Relaxed structures: P4/nmm ZrS(001) on Pnma Co2Si(100)

2 cells of ZrS(001) on 1 of Co2Si(100), with [100] along [010]; the film is strained by +1.9% and −2.8% in the plane and +0.7% along its normal. The learned potential PET-MAD placed the film on the substrate, for up to three pairs of terminations. DFT then relaxed up to 6 Å on each side of the interface, with the rest of the substrate held and the rest of the film rigid, and the same atoms of each slab alone.

The interface (20 Co, 12 S, 10 Si and 12 Zr atoms), relaxed in r2SCAN+rVV10:
54
Lattice="3.6593 0 0 0 6.9824 0 0 0 40.96" pbc="T T F"
Co 0.917 5.004 6.733
Co 0.916 0.459 7.305
Si 0.915 2.738 7.311
Si 2.746 6.22 7.646
Co 2.745 3.953 7.999
Co 2.745 1.607 8.48
Co 0.915 5.461 8.945
Co 0.914 3.062 9.599
Si 0.916 0.756 9.657
Si 2.745 4.227 10.236
Co 2.744 6.537 10.265
Co 2.744 1.944 10.924
Co 0.915 5.034 11.318
Co 0.915 0.453 11.931
Si 0.915 2.753 12.058
Si 2.744 6.244 12.55
Co 2.744 3.942 12.694
Co 2.744 1.545 13.309
Co 0.915 5.424 13.709
Si 0.915 0.731 14.375
Co 0.915 3.042 14.371
Si 2.744 4.223 14.995
Co 2.744 6.537 14.969
Co 2.744 1.972 15.74
Co 0.914 5.004 16.184
Co 0.914 0.458 16.609
Si 0.914 2.769 16.864
Si 2.744 6.138 17.127
Co 2.744 3.901 17.702
Co 2.744 1.276 18.044
Zr 0.914 6.114 19.159
Zr 0.914 2.586 19.506
S 2.744 4.337 20.14
S 2.743 0.852 20.234
Zr 2.743 6.057 22.118
Zr 2.744 2.588 22.208
S 0.914 0.81 23.028
S 0.914 4.348 23.025
S 2.743 2.583 25.174
S 2.743 6.074 25.174
Zr 0.913 0.836 25.811
Zr 0.913 4.328 25.811
Zr 2.743 2.582 27.874
Zr 2.743 6.073 27.874
S 0.913 0.837 28.51
S 0.913 4.328 28.51
S 2.743 2.574 30.84
S 2.743 6.065 30.84
Zr 0.912 0.827 31.563
Zr 0.912 4.318 31.563
Zr 2.734 2.575 33.502
Zr 2.734 6.066 33.502
S 0.903 0.829 34.236
S 0.903 4.321 34.236

The strained slab of P4/nmm ZrS(001) alone (12 S and 12 Zr atoms), relaxed in r2SCAN+rVV10:
24
Lattice="3.6593 0 0 0 6.9824 0 0 0 28" pbc="T T F"
S 2.585 2.574 6.599
S 2.585 6.065 6.599
Zr 0.732 0.829 7.43
Zr 0.732 4.32 7.43
Zr 2.8 2.573 9.39
Zr 2.8 6.064 9.39
S 0.956 0.827 10.13
S 0.956 4.319 10.13
S 2.74 2.574 12.334
S 2.74 6.066 12.334
Zr 0.91 0.828 12.97
Zr 0.91 4.319 12.97
Zr 2.74 2.574 15.034
Zr 2.74 6.065 15.034
S 0.91 0.829 15.67
S 0.91 4.32 15.67
S 2.74 2.566 18
S 2.74 6.057 18
Zr 0.909 0.819 18.723
Zr 0.909 4.31 18.723
Zr 2.731 2.566 20.662
Zr 2.731 6.058 20.662
S 0.9 0.821 21.395
S 0.9 4.313 21.395

The interface (20 Co, 12 S, 10 Si and 12 Zr atoms), relaxed in r2SCAN+rVV10:
54
Lattice="3.6593 0 0 0 6.9824 0 0 0 40.96" pbc="T T F"
Co 0.913 0.477 6.788
Si 0.916 2.716 6.915
Si 2.743 6.288 7.375
Co 2.746 3.939 7.523
Co 2.744 1.61 8.025
Co 0.914 5.402 8.37
Si 0.915 0.704 9.13
Co 0.914 3.042 9.137
Si 2.745 4.23 9.736
Co 2.743 6.541 9.774
Co 2.745 1.945 10.446
Co 0.915 5.035 10.806
Co 0.914 0.446 11.425
Si 0.916 2.755 11.575
Si 2.744 6.244 12.057
Co 2.744 3.944 12.184
Co 2.744 1.514 12.829
Co 0.915 5.478 13.225
Co 0.914 3.044 13.851
Si 0.914 0.749 13.978
Si 2.744 4.264 14.405
Co 2.744 6.558 14.619
Co 2.744 1.983 15.233
Co 0.914 5.093 15.589
Co 0.914 0.473 16.229
Si 0.914 2.777 16.424
Co 2.743 3.979 16.751
Si 2.743 6.255 16.959
Co 2.743 1.498 17.668
Co 0.913 5.251 18.031
Zr 2.741 3.598 19.142
S 0.912 1.696 19.165
Zr 2.741 6.912 19.825
S 0.911 5.032 20.236
Zr 0.911 2.732 21.685
S 2.741 0.91 22.352
Zr 0.911 6.018 22.521
S 2.741 4.184 22.962
S 0.91 2.423 25.113
S 0.91 5.915 25.113
Zr 2.74 0.677 25.749
Zr 2.74 4.168 25.749
Zr 0.91 2.423 27.813
Zr 0.91 5.914 27.813
S 2.74 0.678 28.449
S 2.74 4.169 28.449
S 0.91 2.415 30.779
S 0.91 5.906 30.779
Zr 2.738 0.668 31.502
Zr 2.738 4.159 31.502
Zr 0.901 2.415 33.441
Zr 0.901 5.907 33.441
S 2.73 0.67 34.174
S 2.73 4.162 34.174
